Relaxed point defects in Sb4Se3S3 (Pmc21)

Each is one defect in a periodic cell, named by the atoms that it adds and removes. Nearby atoms may have rearranged, and its site needn't be the most stable one. Unless it was free, the lattice is the bulk crystal's, which may come from another functional.

One interstitial Se atom (S18Sb24Se19, charge -1, atomic moments summing to 0.6 μB), relaxed in r2SCAN+rVV10:
61
Lattice="0 11.4071 0 0 0 11.6107 11.7391 0 0" pbc="T T T"
Se 0.026 7.512 0.087
Se 3.865 7.095 0.325
Se 7.898 7.109 0.327
S 2.042 2.331 0.89
S 9.762 2.29 0.896
S 5.907 2.324 1.021
Se 0.009 5.08 1.103
Sb 5.889 9 1.35
Sb 2.029 9.113 1.375
Sb 9.763 9.112 1.366
Se 3.966 10.932 2.126
Se 7.802 10.922 2.134
Se 0.025 10.977 2.156
S 5.857 5.086 3.115
S 2.13 5.041 3.248
S 9.605 5.032 3.232
Sb 11.733 3.405 3.69
Sb 3.969 3.332 3.779
Sb 7.754 3.325 3.759
S 0.018 7.727 4.02
S 3.934 7.876 4.023
S 7.839 7.864 4.012
Se 9.786 1.402 4.733
Se 5.872 1.257 4.829
Se 1.931 1.381 4.751
Sb 5.881 6.66 5.122
Sb 1.993 6.621 5.241
Sb 9.762 6.62 5.228
Sb 3.911 10.439 5.668
Sb 7.766 10.43 5.666
Sb 11.701 10.382 5.658
Se 11.727 4.362 6.127
Se 3.957 4.259 6.204
Se 7.757 4.272 6.187
S 1.893 9.175 6.767
S 5.83 9.174 6.798
S 9.749 9.151 6.765
Sb 1.937 2.342 7.164
Sb 9.734 2.354 7.153
Sb 5.844 2.311 7.277
Se 11.714 0.501 7.841
Se 3.843 0.468 7.917
Se 7.869 0.461 7.9
S 1.903 6.391 8.767
S 5.873 6.354 8.821
S 9.84 6.36 8.809
Sb 11.723 8.071 9.141
Sb 3.869 8.014 9.495
Sb 7.807 7.995 9.493
S 4.105 3.333 9.624
S 7.649 3.337 9.592
S 11.682 3.443 9.626
Se 5.887 9.999 10.56
Se 2.015 10.174 10.588
Se 9.769 10.204 10.601
Sb 5.881 4.574 10.802
Sb 1.901 4.507 10.886
Sb 9.776 4.532 10.905
Sb 11.737 0.872 11.479
Sb 3.997 1.021 11.475
Sb 7.782 0.968 11.483

One interstitial Se atom (S18Sb24Se19, charge +1, atomic moments summing to 0.7 μB), loosely relaxed in r2SCAN+rVV10:
61
Lattice="0 11.4071 0 0 0 11.6107 11.7391 0 0" pbc="T T T"
Se 3.963 7.049 0.302
Se 0.062 6.931 0.527
Se 7.865 6.952 0.497
S 2.044 2.249 1.027
S 5.951 2.242 1
S 9.861 2.218 1.042
Sb 2.036 8.988 1.401
Sb 5.945 9.011 1.384
Sb 9.86 8.941 1.517
Se 3.971 10.872 2.116
Se 0.07 10.843 2.158
Se 7.874 10.851 2.151
S 9.806 5.077 2.916
S 5.884 5.125 2.996
S 1.995 5.166 3.032
Sb 7.837 3.331 3.617
Sb 0.029 3.354 3.634
Sb 3.935 3.467 3.597
S 3.932 7.94 3.936
S 7.793 7.891 3.855
S 0.005 7.964 4.098
Se 5.913 1.457 4.701
Se 9.823 1.48 4.697
Se 1.981 1.552 4.733
Sb 9.777 6.484 4.952
Sb 5.895 6.657 5.004
Sb 1.985 6.662 5.077
Sb 7.569 10.347 5.628
Sb 3.835 10.45 5.592
Sb 0.19 10.603 5.662
Se 3.995 4.435 6.025
Se 7.857 4.425 5.991
Se 11.733 4.471 6.005
S 2.006 9.269 6.797
S 5.647 9.25 6.763
S 8.7 8.451 6.916
Sb 5.911 2.376 7.14
Sb 9.802 2.469 7.108
Sb 2.1 2.608 7.126
Se 10.35 9.743 7.613
Se 7.849 0.557 7.808
Se 3.912 0.658 7.812
Se 0.155 0.775 7.858
S 1.991 6.308 8.843
S 5.97 6.337 8.83
S 9.817 6.288 8.957
Sb 3.934 8.058 9.523
S 3.943 3.532 9.746
Sb 0.038 7.939 9.718
Sb 7.866 7.93 9.701
S 0.01 3.525 9.827
S 7.86 3.493 9.793
Se 2.006 9.996 10.588
Se 5.926 10.008 10.562
Se 9.847 9.924 10.709
Sb 5.911 4.747 10.851
Sb 1.999 4.771 10.878
Sb 9.803 4.703 10.975
Sb 3.976 0.976 11.539
Sb 0.082 0.983 11.573
Sb 7.889 0.963 11.555

One interstitial Sb atom (S18Sb25Se18, charge +3), loosely relaxed in r2SCAN+rVV10:
61
Lattice="0 11.4071 0 0 0 11.6107 11.7391 0 0" pbc="T T T"
Se 3.883 7.006 0.238
Se 7.848 6.988 0.252
Se 11.673 7.236 0.338
S 9.818 2.239 0.981
S 1.992 2.252 0.969
S 5.889 2.31 1.014
Sb 5.855 8.986 1.362
Sb 1.989 9.068 1.393
Sb 9.728 9.128 1.443
Sb 0.101 4.818 1.647
Se 0.012 10.893 2.129
Se 3.948 10.865 2.126
Se 7.75 10.897 2.142
S 2.126 5.399 2.911
S 9.744 5.266 2.955
S 5.859 5.095 3.064
Sb 7.717 3.322 3.641
Sb 3.983 3.362 3.631
Sb 11.711 2.777 3.999
S 0.021 7.957 3.985
S 7.823 7.847 4.074
S 3.951 7.881 4.094
Se 5.843 1.502 4.645
Se 1.999 1.298 4.778
Se 9.694 1.313 4.77
Sb 1.932 6.717 5.132
Sb 9.83 6.657 5.108
Sb 5.877 6.51 5.209
Sb 3.927 10.25 5.691
Sb 7.777 10.231 5.703
Sb 11.701 10.359 5.699
Se 3.856 4.347 6.037
Se 7.859 4.347 6.029
Se 11.737 4.243 6.081
S 1.919 9.138 6.82
S 9.739 9.122 6.84
S 5.834 9.109 6.891
Sb 5.831 2.399 7.135
Sb 1.936 2.329 7.245
Sb 9.733 2.333 7.251
Se 3.943 0.535 7.845
Se 7.766 0.539 7.844
Se 11.712 0.509 7.907
S 1.907 6.366 8.731
S 9.813 6.353 8.726
S 5.884 6.367 8.784
Sb 0.021 8.034 9.411
Sb 3.949 8.135 9.503
Sb 7.835 8.089 9.505
S 11.727 3.447 9.646
S 3.914 3.524 9.685
S 7.805 3.51 9.711
Sb 1.987 4.735 10.631
Se 1.971 10.005 10.563
Se 5.878 9.977 10.558
Se 9.757 10.041 10.61
Sb 9.728 4.761 10.656
Sb 5.873 4.903 10.823
Sb 0.021 0.985 11.495
Sb 3.967 1.027 11.547
Sb 7.838 1.013 11.543

One interstitial Sb atom (S18Sb25Se18, charge +1), loosely relaxed in r2SCAN+rVV10:
61
Lattice="0 11.4071 0 0 0 11.6107 11.7391 0 0" pbc="T T T"
Se 7.79 7.005 0.248
Se 3.853 7.069 0.239
Se 11.713 7.095 0.236
S 1.957 2.203 0.894
S 5.883 2.29 1.014
S 9.785 2.268 0.981
Sb 1.941 9.206 1.083
Sb 5.866 9.022 1.332
Sb 9.774 9.033 1.285
Se 11.695 10.905 2.02
Se 3.903 10.875 2.08
Se 7.786 10.862 2.12
S 1.928 4.764 2.752
S 5.915 5.039 3.106
S 9.797 5.025 3.086
Sb 1.789 7.103 3.413
Sb 7.872 3.368 3.629
Sb 4.012 3.186 3.663
Sb 11.662 3.178 3.701
S 11.208 8.111 3.854
S 7.863 7.823 4.009
S 4.277 7.902 4.145
Se 1.98 1.323 4.76
Se 5.89 1.331 4.796
Se 9.759 1.355 4.786
Sb 9.759 6.621 5.138
Sb 6.098 6.526 5.183
Sb 11.572 10.474 5.649
Sb 3.998 10.604 5.723
Sb 7.798 10.36 5.785
Se 0.065 4.309 6.03
Se 3.928 4.253 6.018
Se 7.855 4.24 6.088
Sb 2.759 6.97 6.091
S 1.89 9.276 6.752
S 9.744 9.145 6.871
S 5.871 9.182 6.878
Sb 1.939 2.431 7.143
Sb 5.925 2.385 7.218
Sb 9.837 2.429 7.186
Se 0 0.548 7.86
Se 3.927 0.578 7.93
Se 7.853 0.572 7.919
S 1.88 6.313 8.828
S 5.812 6.31 8.786
S 9.761 6.322 8.787
Sb 3.91 8.056 9.446
Sb 11.654 8.078 9.43
Sb 7.787 8.051 9.465
S 3.856 3.511 9.742
S 11.675 3.51 9.734
S 7.766 3.55 9.763
Se 1.943 10.18 10.284
Se 5.851 9.974 10.516
Se 9.725 10.023 10.459
Sb 5.82 4.821 10.84
Sb 9.736 4.812 10.834
Sb 1.909 4.708 10.87
Sb 11.695 1.011 11.41
Sb 3.95 1.033 11.468
Sb 7.818 1.029 11.559

One interstitial Sb atom (S18Sb25Se18, charge -1), loosely relaxed in r2SCAN+rVV10:
61
Lattice="0 11.4071 0 0 0 11.6107 11.7391 0 0" pbc="T T T"
Se 7.823 7.047 0.258
Se 11.662 6.985 0.352
Se 3.871 6.868 0.553
S 1.973 2.226 0.967
S 9.774 2.227 0.956
S 5.861 2.262 0.961
Sb 5.868 8.938 1.322
Sb 1.891 8.987 1.28
Sb 9.743 9.082 1.288
Se 3.906 10.849 1.781
Se 11.726 10.888 2.039
Se 7.754 10.875 2.057
S 1.922 5.12 2.933
S 5.918 5.206 3.004
S 9.785 5.187 3.026
Sb 3.939 3.413 3.618
Sb 7.852 3.409 3.62
Sb 11.655 3.466 3.573
S 0.033 7.9 3.824
S 7.868 7.952 3.907
S 3.889 7.939 4.071
Se 9.776 1.501 4.64
Sb 3.277 10.446 4.59
Se 2.004 1.64 4.698
Se 5.857 1.561 4.683
Sb 1.922 6.488 5.055
Sb 5.948 6.594 5.087
Sb 9.769 6.798 5.121
Sb 0.288 10.05 5.309
Sb 7.821 10.325 5.591
Se 11.714 4.415 6.021
Se 3.949 4.523 5.997
Se 7.889 4.463 6.022
S 9.64 9.128 6.702
S 6.155 9.034 6.927
S 1.167 8.51 6.978
Sb 9.87 2.273 7.113
Sb 6.015 2.571 7.058
Sb 1.874 2.496 7.162
Sb 3.741 9.771 7.272
Se 0.108 0.545 7.714
Se 7.831 0.601 7.784
Se 3.971 0.857 8.041
S 9.743 6.239 8.727
S 5.852 6.276 8.841
S 1.866 6.24 8.917
Sb 7.75 8.044 9.406
Sb 11.675 7.972 9.468
Sb 3.856 7.886 9.701
S 7.745 3.501 9.755
S 11.682 3.499 9.799
S 3.846 3.645 9.839
Se 1.89 9.927 10.453
Se 5.82 9.886 10.493
Se 9.736 10.101 10.5
Sb 9.716 4.814 10.791
Sb 5.87 4.797 10.929
Sb 1.839 4.798 11.012
Sb 3.905 1.188 11.293
Sb 11.719 1.036 11.427
Sb 7.819 1.007 11.461

One interstitial Sb atom (S18Sb25Se18, atomic moments summing to 0.5 μB), loosely relaxed in r2SCAN+rVV10:
61
Lattice="0 11.4071 0 0 0 11.6107 11.7391 0 0" pbc="T T T"
Se 7.832 7.023 0.292
Se 11.671 7 0.329
Se 3.876 6.882 0.537
S 9.78 2.226 0.946
S 1.967 2.26 0.999
S 5.877 2.296 0.992
Sb 1.895 8.954 1.284
Sb 9.764 9.113 1.31
Sb 5.89 8.909 1.357
Se 3.927 10.83 1.863
Se -0.001 10.887 2.058
Se 7.768 10.877 2.076
S 1.908 5.136 2.961
S 9.774 5.134 2.989
S 5.907 5.164 2.992
Sb 7.821 3.334 3.612
Sb 3.92 3.406 3.616
Sb 11.69 3.433 3.563
S 7.865 7.932 3.883
S 11.712 7.903 3.875
S 3.896 7.886 4.02
Sb 3.183 10.319 4.487
Se 5.815 1.512 4.684
Se 9.775 1.502 4.651
Se 1.986 1.59 4.684
Sb 9.763 6.679 5.016
Sb 1.904 6.506 5.076
Sb 5.975 6.559 5.061
Sb 11.733 10.113 5.471
Sb 7.833 10.387 5.563
Se 7.856 4.422 6.002
Se 11.713 4.404 6.007
Se 3.92 4.507 5.995
S 9.688 9.188 6.701
S 6.306 8.998 6.908
S 1.285 8.717 6.972
Sb 9.822 2.319 7.119
Sb 1.859 2.481 7.127
Sb 5.963 2.55 7.06
Sb 3.917 9.77 7.187
Se 0.041 0.564 7.734
Se 7.806 0.614 7.777
Se 3.95 0.812 8.06
S 9.749 6.268 8.723
S 5.852 6.302 8.849
S 1.888 6.268 8.871
Sb 7.772 8.04 9.468
Sb 11.709 8.003 9.461
S 7.745 3.512 9.745
Sb 3.869 7.934 9.694
S 11.695 3.506 9.766
S 3.855 3.614 9.85
Se 1.911 9.938 10.479
Se 5.823 9.893 10.543
Se 9.749 10.115 10.515
Sb 9.729 4.8 10.757
Sb 5.897 4.834 10.931
Sb 1.828 4.835 10.968
Sb 3.913 1.303 11.321
Sb 7.819 0.998 11.475
Sb 11.734 1.01 11.453

One interstitial Sb atom (S18Sb25Se18, charge +2, atomic moments summing to 0.5 μB), relaxed in r2SCAN+rVV10:
61
Lattice="0 11.4071 0 0 0 11.6107 11.7391 0 0" pbc="T T T"
Se 3.893 7.006 0.229
Se 7.858 6.997 0.243
Se 11.726 7.186 0.177
S 2.011 2.261 0.996
S 5.901 2.308 1.022
S 9.819 2.259 1.002
Sb 1.966 9.031 1.327
Sb 9.787 9.06 1.347
Sb 5.873 9.004 1.372
Sb 0.068 4.854 1.728
Se 3.938 10.846 2.107
Se 0.013 10.866 2.105
Se 7.798 10.859 2.128
S 9.712 5.215 3.037
S 2.139 5.373 2.966
S 5.857 5.091 3.072
Sb 7.706 3.308 3.663
Sb 3.962 3.375 3.652
Sb 11.692 2.728 3.977
S 0.01 7.938 4.007
S 7.829 7.848 4.087
S 3.957 7.888 4.101
Se 5.839 1.492 4.674
Se 2.005 1.272 4.812
Se 9.658 1.27 4.814
Sb 5.883 6.515 5.213
Sb 1.938 6.717 5.157
Sb 9.827 6.65 5.158
Sb 7.729 10.239 5.692
Sb 3.969 10.256 5.677
Sb 11.699 10.353 5.687
Se 11.738 4.206 6.075
Se 7.846 4.341 6.05
Se 3.859 4.353 6.06
S 1.932 9.161 6.801
S 9.718 9.155 6.83
S 5.826 9.072 6.921
Sb 5.821 2.393 7.164
Sb 1.941 2.323 7.26
Sb 9.719 2.32 7.272
Se 3.951 0.517 7.86
Se 7.742 0.527 7.866
Se 11.712 0.512 7.9
S 1.906 6.389 8.692
S 9.818 6.376 8.699
S 5.881 6.365 8.787
Sb 0.01 8.127 9.271
Sb 3.944 8.132 9.49
Sb 7.826 8.095 9.49
S 3.905 3.548 9.697
S 7.815 3.53 9.717
S 11.73 3.474 9.665
Se 1.983 10.042 10.529
Sb 1.965 4.813 10.642
Se 5.881 9.97 10.562
Se 9.762 10.068 10.557
Sb 9.747 4.82 10.66
Sb 5.866 4.873 10.818
Sb 0.03 1.03 11.518
Sb 3.954 1.035 11.546
Sb 7.848 1.018 11.55

One Sb vacancy (S18Sb23Se18, charge -3), relaxed in r2SCAN+rVV10:
59
Lattice="0 11.4071 0 0 0 11.6107 11.7391 0 0" pbc="T T T"
Sb 7.845 0.851 0.042
Se 0.031 7.106 0.268
Se 3.899 7.111 0.271
Se 7.834 7.082 0.303
S 1.975 2.435 0.941
S 5.862 2.285 1.079
S 9.844 2.278 1.069
Sb 1.968 9.038 1.309
Sb 5.801 8.966 1.344
Sb 9.878 8.976 1.345
Se 0.022 10.877 2.102
Se 3.907 10.865 2.118
Se 7.836 10.834 2.216
S 1.957 5.094 3.095
S 5.863 5.081 3.084
S 9.799 5.083 3.071
Sb 7.825 3.301 3.734
Sb 3.926 3.363 3.679
Sb 11.723 3.357 3.675
S 3.935 7.84 4
S 7.846 7.839 3.995
S 0.028 7.85 3.992
Se 1.951 1.408 4.766
Se 5.88 1.423 4.768
Se 9.768 1.417 4.773
Sb 1.973 6.618 5.13
Sb 5.907 6.595 5.118
Sb 9.783 6.593 5.105
Sb 3.91 10.418 5.601
Sb 11.676 10.414 5.602
Sb 7.793 10.472 5.757
Se 3.905 4.33 6.115
Se 11.735 4.324 6.115
Se 7.827 4.389 6.092
S 1.918 9.238 6.708
S 5.818 9.186 6.788
S 9.748 9.186 6.789
Sb 1.942 2.392 7.187
Sb 5.793 2.403 7.282
Sb 9.832 2.408 7.281
Se 3.899 0.521 7.84
Se 11.732 0.52 7.837
Se 7.811 0.53 7.973
S 5.841 6.346 8.798
S 9.819 6.335 8.805
S 1.972 6.356 8.846
Sb 0.119 7.967 9.427
Sb 3.8 7.979 9.425
S 4.194 3.276 9.64
S 11.457 3.289 9.649
Sb 7.827 8.114 9.555
S 7.814 3.533 9.747
Se 1.966 10.051 10.517
Se 5.918 10.098 10.605
Se 9.756 10.099 10.604
Sb 5.82 4.681 10.765
Sb 9.818 4.678 10.772
Sb 0.037 1.161 11.513
Sb 3.919 1.16 11.532

One Sb vacancy (S18Sb23Se18, charge -1), loosely relaxed in r2SCAN+rVV10:
59
Lattice="0 11.4071 0 0 0 11.6107 11.7391 0 0" pbc="T T T"
Se 0.016 7.034 0.284
Se 3.918 7.027 0.292
Se 7.829 7.053 0.304
S 2.021 2.24 1.013
S 5.905 2.235 1.003
S 9.817 2.216 1.036
Sb 1.965 9.017 1.377
Sb 5.884 8.98 1.367
Sb 9.783 8.964 1.399
Se 7.835 10.825 2.138
Se 3.928 10.854 2.086
Se 0.02 10.849 2.166
S 5.882 5.051 2.99
S 1.949 5.155 3.016
S 9.925 5.062 3.063
Sb 3.971 3.387 3.606
Sb 7.916 3.272 3.708
Sb 0.068 3.49 3.823
S 7.871 7.804 3.923
S 0.027 7.915 4.007
S 3.951 7.869 3.984
Se 5.904 1.505 4.633
Se 9.807 1.395 4.812
Se 2.155 1.266 5.112
Sb 5.906 6.509 5.065
Sb 1.908 6.613 5.086
Sb 9.839 6.624 5.114
Sb 3.905 10.207 5.586
Sb 7.794 10.366 5.81
Sb 0.018 10.546 5.894
Se 3.897 4.431 5.978
Se 7.826 4.375 6.055
Se 0.075 4.463 6.174
S 9.685 9.118 6.86
S 1.981 9.171 6.854
S 5.819 9.168 6.924
Sb 5.683 2.571 6.996
Se 3.301 1.061 7.182
Sb 9.828 2.261 7.277
Se 7.711 0.605 7.893
Se 11.663 0.548 8.057
S 1.958 6.323 8.806
S 5.875 6.315 8.811
S 9.782 6.322 8.854
Sb 3.909 8.024 9.495
Sb 7.83 8.061 9.497
Sb 11.72 8.054 9.501
S 3.907 3.501 9.71
S 7.818 3.516 9.766
S 11.7 3.514 9.792
Se 1.958 10.001 10.56
Se 5.879 9.993 10.561
Se 9.799 9.986 10.594
Sb 1.951 4.77 10.812
Sb 5.841 4.756 10.818
Sb 9.776 4.764 10.875
Sb 3.94 1.009 11.518
Sb 0.036 0.972 11.569
Sb 7.868 0.96 11.553

One Sb vacancy (S18Sb23Se18, charge -2, atomic moments summing to 0.7 μB), loosely relaxed in r2SCAN+rVV10:
59
Lattice="0 11.4071 0 0 0 11.6107 11.7391 0 0" pbc="T T T"
Sb 7.842 0.811 0.005
Se 0.054 7.133 0.32
Se 3.861 7.142 0.314
Se 7.837 7.093 0.336
S 1.973 2.497 0.898
S 5.824 2.239 1.084
S 9.848 2.248 1.06
Sb 1.944 9.147 1.2
Sb 5.784 8.977 1.349
Sb 9.861 9.028 1.356
Se 0.052 10.886 2.083
Se 3.858 10.859 2.083
Se 7.835 10.849 2.217
S 1.96 5.089 3.097
S 5.86 5.069 3.076
S 9.815 5.073 3.058
Sb 7.831 3.293 3.733
Sb 3.923 3.362 3.681
Sb 11.731 3.355 3.681
S 3.94 7.842 4.005
S 7.856 7.83 3.994
S 0.041 7.855 3.994
Se 1.956 1.385 4.762
Se 5.89 1.413 4.759
Se 9.767 1.403 4.767
Sb 1.975 6.619 5.122
Sb 5.915 6.581 5.11
Sb 9.786 6.576 5.097
Sb 3.914 10.387 5.625
Sb 11.694 10.384 5.619
Sb 7.802 10.433 5.777
Se 0.008 4.315 6.119
Se 3.906 4.324 6.117
Se 7.831 4.379 6.089
S 1.925 9.214 6.741
S 5.823 9.157 6.81
S 9.759 9.16 6.806
Sb 1.94 2.371 7.176
Sb 5.795 2.384 7.24
Sb 9.823 2.388 7.237
Se 11.724 0.517 7.847
Se 3.911 0.516 7.858
Se 7.817 0.529 7.965
S 9.82 6.31 8.847
S 1.967 6.315 8.876
S 5.843 6.325 8.862
Sb 0.119 7.926 9.426
Sb 3.78 7.948 9.425
Sb 7.813 8.108 9.567
S 4.172 3.341 9.682
S 11.495 3.343 9.691
S 7.824 3.525 9.794
Se 1.953 10.067 10.419
Se 5.909 10.08 10.608
Se 9.758 10.101 10.606
Sb 5.85 4.677 10.831
Sb 9.817 4.686 10.827
Sb 0.044 1.28 11.411
Sb 3.893 1.275 11.421

One Sb vacancy (S18Sb23Se18, charge +1), loosely relaxed in r2SCAN+rVV10:
59
Lattice="0 11.4071 0 0 0 11.6107 11.7391 0 0" pbc="T T T"
Se 7.777 6.977 0.323
Se 0.033 7.09 0.316
Se 3.896 7.018 0.435
S 1.865 2.231 0.879
S 5.879 2.4 0.946
S 9.764 2.339 1.008
Sb 1.795 9.048 1.349
Sb 9.741 9.178 1.338
Sb 5.752 8.914 1.38
Se 7.792 10.912 1.978
Se 11.646 10.904 2.023
Se 3.894 10.868 2.133
S 1.99 5.095 2.994
S 5.911 5.116 3.022
S 9.816 5.092 3.037
Sb 3.949 3.384 3.606
Sb 7.863 3.341 3.701
Sb 0.025 3.356 3.666
S 0.065 7.88 3.969
S 3.975 7.915 3.991
S 7.892 7.908 3.976
Se 2.003 1.426 4.714
Se 9.814 1.415 4.729
Se 5.901 1.431 4.756
Sb 2.019 6.589 5.021
Sb 5.932 6.616 5.057
Sb 9.815 6.604 5.052
Sb 0.035 10.333 5.677
Sb 7.83 10.417 5.743
Sb 3.915 10.355 5.8
Se 3.948 4.369 6.013
Se 0.029 4.352 6.074
Se 7.85 4.392 6.083
S 9.79 9.18 6.822
S 1.946 9.145 6.871
S 5.875 9.163 6.88
Sb 1.993 2.429 7.115
Sb 5.908 2.403 7.166
Sb 9.861 2.399 7.157
Se 0.052 0.57 7.838
Se 3.937 0.604 7.943
Se 7.849 0.588 7.919
S 9.775 6.337 8.843
S 5.867 6.316 8.878
S 2.815 5.304 9.048
Sb 7.744 7.991 9.484
Sb 3.906 7.885 9.618
Sb 11.497 8.109 9.586
S 11.56 3.46 9.717
S 7.801 3.619 9.8
S 3.539 3.96 10.322
Se 9.764 9.961 10.425
Se 5.774 9.865 10.525
Se 1.963 10.126 10.583
Sb 9.845 4.733 10.886
Sb 5.947 4.861 11.038
Sb 11.644 1.339 11.224
Sb 3.682 0.75 11.497
Sb 7.764 1.235 11.485

One Sb vacancy (S18Sb23Se18, atomic moments summing to 0.6 μB), loosely relaxed in r2SCAN+rVV10:
59
Lattice="0 11.4071 0 0 0 11.6107 11.7391 0 0" pbc="T T T"
Se 0.066 7.103 0.332
Se 7.824 7.104 0.3
Se 3.851 7.041 0.368
S 1.919 2.375 0.832
S 5.862 2.363 0.937
S 9.734 2.326 1.056
Sb 5.794 8.887 1.356
Sb 1.843 9.087 1.398
Sb 9.811 9.088 1.443
Se 7.781 10.849 1.995
Se 11.682 10.932 2.087
Se 3.925 10.892 2.161
S 1.975 5.087 3.002
S 5.893 5.1 3.022
S 9.815 5.077 3.054
Sb 3.947 3.376 3.615
Sb 0.022 3.327 3.672
Sb 7.876 3.332 3.705
S 0.04 7.872 3.971
S 3.956 7.893 3.979
S 7.877 7.878 3.974
Se 1.987 1.395 4.72
Se 9.801 1.411 4.749
Se 5.893 1.421 4.76
Sb 2.009 6.586 5.022
Sb 5.914 6.595 5.056
Sb 9.806 6.597 5.069
Sb 0.014 10.354 5.669
Sb 7.825 10.425 5.74
Sb 3.903 10.357 5.771
Se 3.933 4.359 6.015
Se 0.022 4.33 6.082
Se 7.838 4.383 6.09
S 1.936 9.15 6.85
S 9.778 9.178 6.817
S 5.856 9.157 6.851
Sb 1.98 2.375 7.126
Sb 5.904 2.398 7.169
Sb 9.868 2.412 7.204
Se 0.032 0.55 7.851
Se 3.93 0.569 7.927
Se 7.833 0.571 7.913
S 5.905 6.36 8.877
S 9.785 6.366 8.86
S 2.685 5.404 8.991
Sb 7.785 8.067 9.482
Sb 3.979 7.951 9.577
Sb 11.525 8.123 9.618
S 11.463 3.385 9.715
S 7.748 3.624 9.8
S 3.681 3.886 9.771
Se 5.783 9.912 10.529
Se 9.804 9.955 10.528
Se 1.962 10.161 10.624
Sb 9.802 4.698 10.878
Sb 5.888 4.894 11.017
Sb 11.687 1.259 11.379
Sb 7.767 1.168 11.539
Sb 3.706 0.816 11.568
